Relaxed structures from a DFT study of In on Hf's site in HfZrO4 (P21)

They can include metastable forms and reference structures, such as a clean host or a free molecule. Learned potentials proposed many of the starting structures, and made any amorphous part.

A periodic cell (Hf15InO64Zr16, charge -1), relaxed in r2SCAN:
96
Lattice="-0.0046 0 10.5321 10.0993 0 5.2652 -0.0023 10.1551 5.266" pbc="T T T"
O 2.189 0.76 1.962
Zr 1.177 2.548 2.454
Zr 3.861 0.019 2.792
O 2.892 3.251 3.343
O 0.194 1.279 3.871
O 5.228 1.278 3.859
O 0.186 6.35 3.871
O 0.192 3.818 4.066
O 2.863 0.736 4.588
O 7.88 0.741 4.565
O 2.862 5.793 4.572
Hf 3.869 2.542 5.095
Hf 1.171 0.012 5.429
Hf 6.217 0.003 5.437
Hf 1.175 5.08 5.441
O 2.192 3.27 5.956
O 7.249 3.276 5.961
O 2.215 8.217 5.997
O 4.847 1.28 6.469
O 9.85 1.307 6.51
O 4.852 6.348 6.467
O 4.867 3.812 6.672
O 2.14 0.704 7.194
O 7.185 0.691 7.196
O 2.13 5.738 7.217
O 7.2 5.783 7.193
Zr 1.175 2.549 7.74
Zr 6.237 2.547 7.731
Zr 1.179 7.622 7.73
Zr 6.225 7.632 7.734
Zr 8.93 0.022 8.048
Zr 3.859 0.022 8.074
Zr 3.861 5.086 8.068
Zr 8.917 5.096 8.067
O 7.946 3.247 8.601
O 2.891 3.259 8.604
O 2.885 8.336 8.621
O 7.927 8.318 8.607
O 0.106 1.325 9.066
O 5.261 1.282 9.127
O 0.171 6.359 9.137
O 5.227 6.356 9.131
O 0.194 3.832 9.338
O 5.24 3.82 9.336
O 0.191 8.9 9.325
O 5.244 8.894 9.33
O 7.905 0.741 9.828
O 2.906 0.776 9.798
O 2.844 5.832 9.836
O 7.897 5.815 9.834
Hf 3.865 2.537 10.358
Hf 8.93 2.543 10.36
Hf 3.869 7.631 10.364
Hf 8.931 7.63 10.364
Hf 6.22 0.013 10.692
Hf 1.165 5.099 10.707
Hf 6.22 5.083 10.705
O 2.203 3.308 11.231
O 7.249 3.282 11.226
O 7.234 8.348 11.222
O 2.189 8.358 11.238
O 4.867 1.286 11.725
O 9.9 1.275 11.71
O 9.891 6.335 11.731
O 4.846 6.354 11.729
O 4.872 3.817 11.943
O 9.909 3.806 11.937
O 4.856 8.888 11.93
O 9.877 8.851 11.947
O 7.2 0.714 12.449
O 2.145 5.796 12.465
O 7.199 5.788 12.457
Zr 6.229 2.552 13
Zr 6.227 7.635 12.996
Zr 1.164 7.651 13.008
Zr 8.912 0.014 13.321
Zr 3.854 5.084 13.328
Zr 8.912 5.09 13.331
O 7.928 3.265 13.876
O 2.889 8.326 13.881
O 7.933 8.323 13.876
O 5.231 6.347 14.389
O 5.239 3.814 14.603
O 0.163 8.885 14.555
O 5.247 8.897 14.589
O 7.892 5.822 15.103
Hf 8.934 2.534 15.627
Hf 3.877 7.609 15.621
Hf 8.918 7.633 15.621
Hf 6.22 5.076 15.967
In 1.204 10.123 15.958
O 7.239 8.36 16.498
O 9.892 6.371 17.005
O 9.915 3.837 17.195
O 4.857 8.897 17.194
O 9.9 8.9 17.18

A periodic cell (Hf15InO64Zr16, charge +1), relaxed in r2SCAN:
96
Lattice="-0.0046 0 10.5321 10.0993 0 5.2652 -0.0023 10.1551 5.266" pbc="T T T"
Zr 1.132 2.637 2.459
O 2.875 3.278 3.353
O 0.218 1.27 3.838
O 5.296 1.268 3.874
O 0.178 6.319 3.851
O 0.19 3.812 4.049
O 2.831 0.764 4.451
O 2.838 5.834 4.546
O 7.951 0.713 4.585
Hf 3.878 2.55 5.075
Hf 1.178 0.011 5.42
Hf 1.171 5.084 5.431
O 7.243 3.246 5.971
O 2.216 3.278 5.971
O 2.171 8.235 5.992
O 4.858 1.243 6.41
O 4.834 6.329 6.447
O 9.899 1.308 6.53
O 4.865 3.78 6.674
O 2.187 0.727 7.244
O 7.157 0.667 7.217
O 2.135 5.73 7.21
O 7.194 5.778 7.169
Zr 6.221 2.519 7.738
Zr 1.182 2.569 7.734
Zr 1.187 7.607 7.728
Zr 6.231 7.597 7.705
Zr 8.898 5.093 8.049
Zr 8.921 0.02 8.069
Zr 3.857 5.055 8.051
Zr 4.01 10.139 8.107
O 7.942 3.233 8.586
O 7.891 8.311 8.591
O 2.885 8.374 8.609
O 2.884 3.204 8.689
O 0.157 1.287 9.065
O 4.989 1.255 9.141
O 5.215 6.341 9.108
O 0.165 6.359 9.13
O 0.207 3.825 9.336
O 5.279 3.814 9.331
O 0.199 8.907 9.328
O 5.256 8.883 9.319
O 7.851 0.783 9.803
O 2.837 5.842 9.81
O 7.889 5.801 9.81
Hf 3.867 7.598 10.336
Hf 8.887 7.569 10.348
Hf 8.922 2.55 10.355
Hf 3.921 2.664 10.465
Hf 6.209 0.002 10.686
O 2.745 0.86 10.74
Hf 1.159 5.119 10.695
Hf 6.226 5.1 10.698
Hf 6.279 10.145 10.684
O 7.263 3.299 11.233
O 7.227 8.317 11.215
O 2.223 3.413 11.299
O 2.247 8.417 11.261
O 9.923 1.271 11.69
O 9.894 6.323 11.722
O 4.85 6.354 11.719
O 4.952 1.326 11.753
O 4.886 3.841 11.938
O 9.914 3.803 11.921
O 4.893 8.858 11.899
O 9.83 8.83 11.959
O 2.408 0.876 12.229
O 7.219 0.708 12.445
O 2.16 5.864 12.442
O 7.211 5.777 12.45
Zr 6.267 2.565 12.998
Zr 1.155 7.642 12.995
Zr 6.26 7.596 13.01
Zr 3.926 10.077 13.179
Zr 3.837 5.101 13.326
Zr 8.928 5.081 13.325
O 7.964 3.243 13.886
O 7.937 8.335 13.881
O 2.828 8.451 13.94
O 5.21 6.346 14.382
O 0.089 8.807 14.501
O 5.238 3.808 14.588
O 5.243 8.889 14.561
O 7.879 5.822 15.086
Hf 8.94 2.536 15.624
Hf 3.853 7.616 15.623
Hf 8.914 7.627 15.614
In 0.947 10.006 15.895
Hf 6.216 5.061 15.957
O 7.24 8.375 16.484
O 9.888 6.375 16.997
O 9.904 3.849 17.181
O 4.855 8.892 17.173
O 9.919 8.898 17.158
Zr 8.904 10.154 18.547

A periodic cell (Hf15InO64Zr16, charge -3), relaxed in r2SCAN:
96
Lattice="-0.0046 0 10.5321 10.0993 0 5.2652 -0.0023 10.1551 5.266" pbc="T T T"
O 2.183 0.741 1.973
Zr 1.177 2.545 2.433
Zr 3.87 0.016 2.793
O 2.903 3.243 3.33
O 0.218 1.279 3.884
O 5.238 1.285 3.867
O 0.195 6.346 3.866
O 0.208 3.808 4.051
O 2.879 0.736 4.599
O 7.885 0.751 4.566
O 2.86 5.794 4.564
Hf 3.873 2.548 5.089
Hf 1.169 0.02 5.423
Hf 6.211 0.016 5.437
Hf 1.166 5.077 5.431
O 2.189 3.264 5.942
O 7.257 3.289 5.939
O 2.233 8.212 5.999
O 4.814 1.276 6.483
O 9.818 1.329 6.535
O 4.84 6.351 6.461
O 4.868 3.818 6.633
O 2.128 0.682 7.217
O 7.17 0.659 7.196
O 2.123 5.703 7.209
O 7.19 5.772 7.183
Zr 1.151 2.547 7.736
Zr 6.251 2.535 7.715
Zr 1.178 7.613 7.715
Zr 6.237 7.628 7.723
Zr 8.946 0.019 8.033
Zr 3.873 0.025 8.068
Zr 3.863 5.061 8.064
Zr 8.916 5.081 8.071
O 2.903 3.242 8.599
O 7.961 3.269 8.603
O 7.916 8.338 8.605
O 2.887 8.353 8.621
O 0.153 1.299 9.114
O 5.29 1.275 9.139
O 0.169 6.347 9.133
O 5.215 6.359 9.118
O 0.202 3.827 9.325
O 5.274 3.819 9.312
O 0.213 8.9 9.304
O 5.252 8.892 9.318
O 7.912 0.747 9.821
O 2.965 0.752 9.82
O 2.832 5.844 9.822
O 7.88 5.847 9.83
Hf 3.884 2.546 10.34
Hf 8.922 2.543 10.345
Hf 3.867 7.635 10.346
Hf 8.925 7.634 10.345
Hf 6.222 0.021 10.691
Hf 1.159 5.103 10.699
Hf 6.213 5.101 10.691
O 2.21 3.294 11.212
O 7.254 3.306 11.218
O 2.187 8.357 11.23
O 7.238 8.365 11.212
O 4.861 1.293 11.731
O 9.908 1.28 11.71
O 9.884 6.34 11.721
O 4.832 6.353 11.722
O 4.867 3.825 11.921
O 9.899 3.814 11.918
O 4.845 8.887 11.905
O 9.896 8.865 11.913
O 7.201 0.731 12.43
O 7.2 5.808 12.447
O 2.145 5.79 12.459
Zr 6.225 2.562 12.988
Zr 6.228 7.643 12.979
Zr 1.155 7.65 12.984
Zr 8.924 0.03 13.328
Zr 3.865 5.089 13.325
Zr 8.898 5.09 13.328
O 7.93 3.271 13.86
O 2.88 8.325 13.879
O 7.931 8.326 13.871
O 5.25 6.342 14.393
O 0.159 8.866 14.511
O 5.239 3.815 14.584
O 5.244 8.899 14.582
O 7.895 5.828 15.097
Hf 8.939 2.533 15.621
Hf 3.887 7.606 15.608
Hf 8.923 7.647 15.6
In 1.228 10.115 15.936
Hf 6.217 5.077 15.96
O 7.24 8.359 16.484
O 9.899 6.386 16.987
O 9.896 8.912 17.144
O 9.93 3.859 17.175
O 4.867 8.903 17.183

A periodic cell (Hf15InO64Zr16, charge -2, atomic moments summing to 0.8 μB), relaxed in r2SCAN:
96
Lattice="-0.0046 0 10.5321 10.0993 0 5.2652 -0.0023 10.1551 5.266" pbc="T T T"
O 2.191 0.759 1.976
Zr 1.173 2.549 2.451
Zr 3.865 0.018 2.796
O 2.894 3.25 3.343
O 0.21 1.276 3.884
O 5.234 1.28 3.867
O 0.191 6.344 3.875
O 0.195 3.813 4.065
O 2.873 0.734 4.599
O 7.883 0.743 4.569
O 2.862 5.792 4.572
Hf 3.869 2.544 5.096
Hf 1.17 0.016 5.429
Hf 6.213 0.007 5.441
Hf 1.171 5.078 5.441
O 2.189 3.266 5.953
O 7.252 3.281 5.954
O 2.225 8.207 6.006
O 4.83 1.276 6.479
O 9.834 1.321 6.529
O 4.843 6.35 6.468
O 4.867 3.814 6.658
O 2.134 0.694 7.205
O 7.175 0.673 7.197
O 2.125 5.72 7.218
O 7.192 5.78 7.191
Zr 1.165 2.547 7.741
Zr 6.244 2.539 7.728
Zr 1.176 7.616 7.727
Zr 6.227 7.632 7.732
Zr 8.936 0.019 8.045
Zr 3.865 0.026 8.075
Zr 3.861 5.073 8.068
Zr 8.912 5.09 8.074
O 2.894 3.255 8.605
O 7.95 3.262 8.608
O 2.885 8.344 8.627
O 7.915 8.322 8.612
O 0.124 1.314 9.088
O 5.277 1.278 9.134
O 0.17 6.351 9.14
O 5.221 6.356 9.13
O 0.194 3.828 9.338
O 5.253 3.82 9.329
O 0.203 8.898 9.318
O 5.245 8.892 9.327
O 7.907 0.747 9.828
O 2.941 0.769 9.808
O 2.839 5.836 9.834
O 7.889 5.827 9.839
Hf 3.873 2.541 10.352
Hf 8.924 2.542 10.357
Hf 3.868 7.634 10.362
Hf 8.925 7.63 10.357
Hf 6.22 0.02 10.693
Hf 1.161 5.099 10.708
Hf 6.216 5.092 10.703
O 2.205 3.302 11.226
O 7.25 3.292 11.227
O 2.188 8.357 11.239
O 7.234 8.353 11.22
O 4.865 1.291 11.73
O 9.903 1.278 11.714
O 9.886 6.335 11.73
O 4.835 6.351 11.731
O 4.868 3.82 11.936
O 9.904 3.807 11.933
O 4.849 8.886 11.92
O 9.882 8.855 11.935
O 7.199 0.721 12.442
O 2.143 5.793 12.466
O 7.197 5.795 12.458
Zr 6.227 2.555 12.998
Zr 6.229 7.638 12.991
Zr 1.156 7.651 13.001
Zr 8.915 0.017 13.326
Zr 3.857 5.087 13.33
Zr 8.905 5.089 13.333
O 7.927 3.269 13.872
O 2.883 8.325 13.884
O 7.93 8.324 13.88
O 5.239 6.343 14.396
O 0.153 8.87 14.529
O 5.237 3.813 14.597
O 5.245 8.898 14.588
O 7.892 5.824 15.104
Hf 8.934 2.532 15.629
Hf 3.88 7.608 15.617
Hf 8.918 7.641 15.615
In 1.213 10.122 15.948
Hf 6.217 5.075 15.969
O 7.238 8.362 16.494
O 9.894 6.378 17
O 9.921 3.848 17.191
O 4.859 8.901 17.19
O 9.897 8.905 17.161

A periodic cell (Hf15InO64Zr16, charge +1), relaxed in r2SCAN:
96
Lattice="-0.0046 0 10.5321 10.0993 0 5.2652 -0.0023 10.1551 5.266" pbc="T T T"
Zr 1.117 2.676 2.549
O 2.302 0.825 2.828
O 2.866 3.34 3.408
O 0.122 1.316 3.916
O 5.202 1.267 3.888
O 0.186 6.343 3.871
O 0.171 3.842 4.07
O 2.667 0.777 4.292
O 7.911 0.724 4.587
O 2.843 5.864 4.562
Hf 3.918 2.632 5.106
Hf 1.187 5.095 5.443
Hf 6.235 0.005 5.466
O 7.244 3.254 5.946
O 2.206 3.294 5.963
O 2.316 8.44 6.081
O 4.816 1.267 6.435
O 4.86 6.325 6.448
O 10.072 1.294 6.529
O 4.86 3.808 6.651
O 2.182 0.745 7.046
O 7.227 0.731 7.18
O 7.205 5.745 7.17
O 2.162 5.802 7.182
Zr 1.174 2.556 7.732
Zr 6.239 2.56 7.731
Zr 6.294 7.543 7.723
Zr 1.198 7.638 7.727
Zr 8.942 0.018 8.04
Zr 4.112 9.994 8.022
Zr 3.85 0.018 8.07
Zr 3.863 5.097 8.064
Zr 8.916 5.112 8.074
O 2.869 3.277 8.62
O 7.935 3.257 8.611
O 2.949 8.291 8.627
O 7.932 8.297 8.603
O 0.112 1.301 9.046
O 5.242 1.274 9.109
O 0.193 6.344 9.121
O 5.228 6.344 9.132
O 0.191 3.809 9.343
O 5.239 3.815 9.321
O 0.203 8.897 9.296
O 5.285 8.875 9.343
O 7.895 0.734 9.83
O 2.865 0.791 9.818
O 2.849 5.805 9.847
O 7.882 5.818 9.826
Hf 3.857 2.55 10.356
Hf 8.894 2.553 10.369
Hf 3.857 7.602 10.382
Hf 8.922 7.614 10.369
Hf 1.16 5.079 10.698
Hf 6.21 5.074 10.704
Hf 1.018 10.136 10.749
O 7.216 3.261 11.241
O 2.188 8.391 11.231
O 7.237 8.357 11.228
O 2.191 3.248 11.298
O 4.799 1.226 11.723
O 9.83 1.27 11.749
O 4.852 6.344 11.732
O 9.916 6.346 11.729
O 4.853 3.798 11.94
O 9.917 3.804 11.929
O 4.858 8.89 11.939
O 9.892 8.861 11.922
O 7.214 5.784 12.444
O 7.128 0.676 12.474
O 2.143 5.792 12.453
Zr 6.222 2.545 13.001
Zr 1.162 7.627 12.996
Zr 6.237 7.624 12.993
Zr 8.868 0.004 13.326
Zr 3.855 5.101 13.322
Zr 8.919 5.078 13.324
O 7.93 3.238 13.881
O 7.94 8.341 13.861
O 2.854 8.359 13.895
O 5.234 6.349 14.384
O 0.137 8.851 14.514
O 5.248 3.821 14.586
O 5.23 8.893 14.581
O 7.9 5.82 15.081
Hf 8.946 2.518 15.63
Hf 3.877 7.613 15.617
Hf 8.921 7.603 15.592
In 1.147 10.098 15.838
Hf 6.235 5.074 15.943
Hf 6.233 10.146 15.925
O 7.275 8.34 16.478
O 9.897 6.365 16.993
O 9.875 3.842 17.195
O 4.964 8.816 17.169
O 9.883 8.896 17.162

A periodic cell (Hf31InO128Zr32, charge -1), relaxed in r2SCAN:
192
Lattice="10.1016 -10.1551 -0.0009 -10.1016 -10.1551 0.0009 -10.097 0 -10.5312" pbc="T T T"
Hf -13.969 -15.234 -10.361
Hf -8.923 -15.217 -10.362
In -18.988 -10.185 -10.368
Hf -3.874 -10.154 -10.361
Hf -13.974 -10.145 -10.366
Hf -8.923 -10.147 -10.363
Hf -13.975 -5.07 -10.361
Hf -8.919 -5.073 -10.357
O -7.887 -17.002 -9.832
O -2.861 -11.961 -9.839
O -12.945 -11.949 -9.832
O -7.897 -11.947 -9.834
O -12.942 -6.87 -9.835
O -7.897 -6.885 -9.838
O -2.845 -6.875 -9.831
O -7.875 -1.934 -9.8
O -5.246 -13.954 -9.337
O -10.293 -13.943 -9.332
O -15.322 -8.868 -9.336
O -10.291 -8.879 -9.336
O -5.248 -8.878 -9.334
O -0.246 -8.846 -9.281
O -10.301 -3.822 -9.333
O -5.237 -3.807 -9.33
O -10.274 -16.472 -9.131
O -5.221 -16.489 -9.121
O -0.217 -11.462 -9.111
O -15.328 -11.414 -9.131
O -10.279 -11.413 -9.132
O -5.236 -11.42 -9.126
O -10.278 -6.35 -9.129
O -5.227 -6.345 -9.129
O -7.901 -19.55 -8.565
O -12.989 -14.522 -8.608
O -7.939 -14.509 -8.606
O -2.894 -14.527 -8.605
O -2.911 -9.461 -8.599
O -12.985 -9.444 -8.612
O -7.941 -9.449 -8.609
O -7.955 -4.416 -8.585
Zr -8.918 -17.761 -8.076
Zr -13.966 -12.679 -8.066
Zr -8.915 -12.675 -8.065
Zr -3.864 -12.681 -8.065
Zr -13.966 -7.602 -8.067
Zr -8.912 -7.604 -8.068
Zr -3.858 -7.61 -8.067
Zr -8.914 -2.535 -8.068
Zr -11.278 -15.216 -7.732
Zr -6.233 -15.22 -7.732
Zr -16.333 -10.138 -7.732
Zr -11.282 -10.141 -7.737
Zr -6.229 -10.14 -7.734
Zr -1.166 -10.136 -7.745
Zr -11.281 -5.068 -7.738
Zr -6.229 -5.072 -7.732
O -7.205 -17.048 -7.178
O -12.254 -11.983 -7.192
O -7.206 -11.98 -7.189
O -2.164 -11.989 -7.184
O -12.253 -6.908 -7.195
O -7.199 -6.916 -7.194
O -2.153 -6.903 -7.19
O -7.206 -1.822 -7.175
O -9.915 -13.951 -6.668
O -4.868 -13.955 -6.669
O -14.965 -8.874 -6.668
O -9.917 -8.879 -6.681
O -4.867 -8.879 -6.669
O -9.922 -3.808 -6.665
O -4.865 -3.801 -6.672
O 0.194 -8.874 -6.65
O -9.907 -16.487 -6.46
O -4.848 -16.492 -6.464
O -14.944 -11.421 -6.461
O -9.902 -11.415 -6.473
O -4.853 -11.413 -6.466
O 0.198 -11.414 -6.462
O -9.9 -6.34 -6.468
O -4.848 -6.339 -6.464
O -7.252 -14.483 -5.961
O -2.2 -14.49 -5.969
O -12.302 -9.411 -5.97
O -7.247 -9.409 -5.97
O -2.198 -9.404 -5.966
O -7.247 -4.334 -5.963
O -2.199 -4.33 -5.964
O 2.864 -9.412 -5.942
Hf -6.223 -17.762 -5.436
Hf -11.272 -12.684 -5.437
Hf -6.222 -12.684 -5.435
Hf -1.171 -12.686 -5.442
Hf -11.271 -7.609 -5.442
Hf -6.22 -7.609 -5.437
Hf -1.168 -7.609 -5.436
Hf -6.221 -2.529 -5.438
Hf -8.927 -15.222 -5.09
Hf -3.874 -15.225 -5.097
Hf -13.98 -10.145 -5.096
Hf -8.926 -10.147 -5.102
Hf -3.872 -10.147 -5.098
Hf 1.176 -10.145 -5.097
Hf -8.927 -5.071 -5.096
Hf -3.875 -5.069 -5.097
O -2.846 -17.026 -4.57
O -7.899 -11.948 -4.568
O -2.844 -11.947 -4.566
O 2.204 -11.949 -4.564
O -7.896 -6.868 -4.579
O -2.845 -6.867 -4.569
O 2.204 -6.867 -4.561
O -2.849 -1.794 -4.569
O -5.245 -13.954 -4.069
O -0.194 -13.951 -4.068
O -10.294 -8.877 -4.096
O -5.24 -8.872 -4.069
O -0.194 -8.872 -4.061
O 4.854 -8.875 -4.066
O -5.244 -3.798 -4.069
O -0.197 -3.795 -4.064
O -5.228 -16.493 -3.863
O -0.183 -16.492 -3.865
O -10.288 -11.413 -3.882
O -5.225 -11.42 -3.87
O -0.181 -11.414 -3.864
O 4.869 -11.413 -3.864
O -5.229 -6.335 -3.865
O -0.179 -6.336 -3.859
O -2.901 -19.593 -3.35
O -7.949 -9.447 -3.352
O -7.943 -14.523 -3.338
O -2.892 -14.52 -3.346
O 2.156 -14.517 -3.346
O -2.886 -9.442 -3.347
O 2.154 -9.444 -3.337
O -2.892 -4.368 -3.342
Zr -3.864 -17.756 -2.798
Zr -8.924 -12.665 -2.792
Zr -3.867 -12.678 -2.801
Zr 1.183 -12.677 -2.802
Zr -8.921 -7.605 -2.797
Zr -3.862 -7.597 -2.802
Zr 1.184 -7.601 -2.797
Zr -3.867 -2.525 -2.799
Zr -6.234 -15.224 -2.47
Zr -1.183 -15.217 -2.466
Zr -11.285 -10.138 -2.476
Zr -6.234 -10.134 -2.46
Zr -1.18 -10.139 -2.468
Zr 3.866 -10.139 -2.47
Zr -6.234 -5.059 -2.47
Zr -1.181 -5.06 -2.462
O -2.168 -17.043 -1.924
O -7.201 -11.987 -1.922
O -2.154 -11.981 -1.927
O 2.892 -11.98 -1.926
O -7.207 -6.885 -1.933
O -2.151 -6.907 -1.924
O 2.898 -6.915 -1.928
O -2.169 -1.833 -1.923
O -9.992 -8.826 -1.472
O -4.86 -13.966 -1.412
O 0.18 -13.947 -1.406
O -4.834 -8.873 -1.411
O 0.185 -8.877 -1.404
O 5.228 -8.878 -1.407
O -4.869 -3.797 -1.404
O 0.188 -3.805 -1.4
O -4.855 -16.498 -1.197
O 0.199 -16.476 -1.198
O -9.929 -11.427 -1.245
O -4.842 -11.415 -1.207
O 0.198 -11.412 -1.201
O 5.241 -11.414 -1.203
O -4.852 -6.332 -1.204
O 0.2 -6.339 -1.197
O -2.201 -14.481 -0.698
O 2.849 -14.477 -0.705
O -7.188 -9.374 -0.741
O -2.192 -9.413 -0.699
O 2.849 -9.413 -0.7
O 7.883 -9.411 -0.702
O 2.865 -4.364 -0.7
O -2.202 -4.338 -0.7
Hf -1.159 -17.776 -0.168
Hf -6.215 -12.703 -0.177
Hf -1.173 -12.682 -0.172
Hf 3.877 -12.684 -0.172
Hf -6.229 -7.613 -0.177
Hf -1.17 -7.61 -0.17
Hf 3.879 -7.613 -0.173
Hf -1.166 -2.524 -0.166

A periodic cell (Hf31InO128Zr32, charge +1), relaxed in r2SCAN:
192
Lattice="10.1016 -10.1551 -0.0009 -10.1016 -10.1551 0.0009 -10.097 0 -10.5312" pbc="T T T"
In -19.051 -10.215 -10.478
Hf -13.969 -15.257 -10.387
Hf -8.923 -15.23 -10.356
Hf -13.947 -10.161 -10.387
Hf -3.872 -10.159 -10.375
Hf -8.926 -10.146 -10.371
Hf -13.979 -5.075 -10.359
Hf -8.927 -5.076 -10.373
O -7.897 -17.051 -9.754
O -12.899 -11.956 -9.837
O -2.866 -11.96 -9.842
O -7.89 -11.941 -9.839
O -12.951 -6.888 -9.832
O -7.892 -6.87 -9.844
O -2.842 -6.897 -9.845
O -7.778 -1.727 -9.711
O -5.234 -8.887 -9.351
O -10.119 -19.008 -9.258
O -5.247 -13.956 -9.336
O -10.286 -13.944 -9.331
O -15.368 -8.925 -9.322
O -10.3 -8.875 -9.341
O -10.281 -3.806 -9.341
O -5.226 -3.833 -9.349
O -15.217 -11.494 -9.152
O -10.314 -16.465 -9.121
O -5.226 -16.507 -9.113
O -0.21 -11.454 -9.129
O -10.264 -11.406 -9.138
O -5.23 -11.416 -9.131
O -5.224 -6.355 -9.136
O -10.277 -6.34 -9.139
O -12.983 -14.558 -8.628
O -7.95 -14.521 -8.602
O -2.887 -14.521 -8.613
O -13.021 -9.466 -8.601
O -7.931 -9.433 -8.635
O -2.856 -9.431 -8.625
O -7.934 -4.359 -8.622
Zr -13.884 -12.764 -8.07
Zr -8.91 -12.667 -8.066
Zr -3.866 -12.676 -8.068
Zr -13.956 -7.607 -8.067
Zr -8.91 -7.603 -8.072
Zr -3.859 -7.605 -8.072
Zr -8.904 -2.524 -8.069
Zr -8.981 -17.627 -7.973
Zr -16.087 -10.312 -7.776
O -7.803 -19.483 -7.698
Zr -11.281 -15.19 -7.716
Zr -6.23 -15.192 -7.734
Zr -11.273 -10.137 -7.747
Zr -6.229 -10.137 -7.739
Zr -1.169 -10.139 -7.744
Zr -11.273 -5.063 -7.749
Zr -6.228 -5.07 -7.746
O -12.224 -11.995 -7.2
O -7.203 -11.973 -7.191
O -2.161 -11.976 -7.193
O -12.257 -6.906 -7.2
O -7.208 -6.901 -7.197
O -2.159 -6.888 -7.18
O -7.155 -1.854 -7.171
O -7.224 -16.965 -7.126
O -9.911 -13.938 -6.659
O -4.86 -13.944 -6.665
O -15.004 -8.88 -6.651
O -9.921 -8.872 -6.69
O -4.87 -8.875 -6.68
O -9.918 -3.8 -6.676
O -4.87 -3.808 -6.673
O 0.117 -8.834 -6.605
O -9.925 -16.456 -6.453
O -4.829 -16.473 -6.468
O -14.905 -11.434 -6.462
O -9.898 -11.4 -6.476
O -4.856 -11.406 -6.465
O 0.194 -11.415 -6.484
O -9.907 -6.335 -6.471
O -4.856 -6.338 -6.468
O 2.664 -9.371 -6.244
O -7.243 -14.455 -5.958
O -2.193 -14.487 -5.977
O -12.309 -9.403 -5.98
O -7.255 -9.4 -5.974
O -2.221 -9.411 -5.959
O -7.256 -4.339 -5.967
O -2.22 -4.308 -5.977
Hf -1.194 -12.705 -5.454
Hf -6.174 -17.66 -5.431
Hf -11.264 -12.672 -5.43
Hf -6.222 -12.669 -5.43
Hf -11.271 -7.604 -5.446
Hf -6.226 -7.605 -5.439
Hf -1.215 -7.601 -5.421
Hf -6.245 -2.558 -5.425
Hf -8.911 -15.197 -5.084
Hf -3.86 -15.198 -5.093
Hf -13.962 -10.135 -5.078
Hf -8.925 -10.141 -5.103
Hf -3.893 -10.145 -5.091
Hf -8.934 -5.076 -5.098
Hf -3.891 -5.069 -5.095
Hf 1.019 -10.174 -5.045
O -2.85 -17.022 -4.569
O -2.862 -11.961 -4.573
O -7.901 -11.938 -4.558
O 2.188 -11.918 -4.576
O -7.902 -6.869 -4.568
O -2.875 -6.864 -4.556
O 2.212 -6.849 -4.568
O -2.841 -1.771 -4.564
O -5.244 -13.946 -4.066
O -0.198 -13.95 -4.071
O -10.302 -8.879 -4.102
O -5.26 -8.869 -4.063
O 4.812 -8.871 -4.109
O -5.251 -3.804 -4.065
O -0.199 -3.795 -4.067
O -0.254 -8.873 -4.021
O -5.233 -16.478 -3.882
O -0.185 -16.494 -3.859
O -10.292 -11.412 -3.889
O -0.209 -11.413 -3.874
O 4.864 -11.413 -3.879
O -5.247 -6.335 -3.858
O -0.176 -6.337 -3.87
O -5.243 -11.41 -3.848
O 2.192 -9.408 -3.497
O 2.161 -14.508 -3.352
O -2.921 -19.58 -3.343
O -7.944 -14.511 -3.341
O -2.887 -14.521 -3.346
O -2.917 -9.451 -3.33
O -7.952 -9.444 -3.329
O -2.896 -4.363 -3.35
Zr -3.86 -17.743 -2.798
Zr -8.934 -12.671 -2.802
Zr -3.87 -12.675 -2.801
Zr 1.185 -12.694 -2.802
Zr -8.926 -7.605 -2.799
Zr -3.886 -7.6 -2.792
Zr 1.184 -7.59 -2.81
Zr -3.879 -2.529 -2.804
Zr -6.241 -15.21 -2.469
Zr -1.183 -15.226 -2.459
Zr -11.304 -10.152 -2.496
Zr 3.864 -10.14 -2.489
Zr -6.239 -5.065 -2.461
Zr -1.191 -5.067 -2.471
Zr -6.246 -10.136 -2.44
Zr -1.212 -10.132 -2.446
O -2.167 -17.057 -1.905
O -7.234 -11.963 -1.887
O -2.159 -11.977 -1.925
O 2.887 -11.977 -1.939
O -7.227 -6.886 -1.894
O -2.158 -6.914 -1.927
O 2.891 -6.897 -1.934
O -2.193 -1.831 -1.924
O -10.003 -8.847 -1.488
O -4.867 -13.965 -1.417
O 0.191 -13.967 -1.408
O -4.859 -8.877 -1.389
O 0.196 -8.882 -1.413
O 5.23 -8.88 -1.431
O -4.875 -3.799 -1.403
O 0.177 -3.818 -1.409
O -9.963 -11.464 -1.278
O -4.865 -16.5 -1.215
O 0.195 -16.5 -1.178
O -4.856 -11.424 -1.198
O 0.203 -11.418 -1.218
O 5.23 -11.407 -1.214
O -4.858 -6.335 -1.198
O 0.199 -6.344 -1.211
O 2.832 -9.402 -0.755
O -2.199 -14.485 -0.705
O 2.844 -14.485 -0.693
O -2.185 -9.407 -0.691
O 7.915 -9.428 -0.685
O -2.206 -4.349 -0.7
O 2.843 -4.316 -0.709
O -7.209 -9.371 -0.645
Hf -1.15 -17.798 -0.16
Hf -6.217 -12.707 -0.175
Hf -1.151 -12.692 -0.183
Hf 3.878 -12.683 -0.175
Hf -6.235 -7.6 -0.155
Hf -1.164 -7.599 -0.176
Hf 3.875 -7.62 -0.181
Hf -1.191 -2.543 -0.174
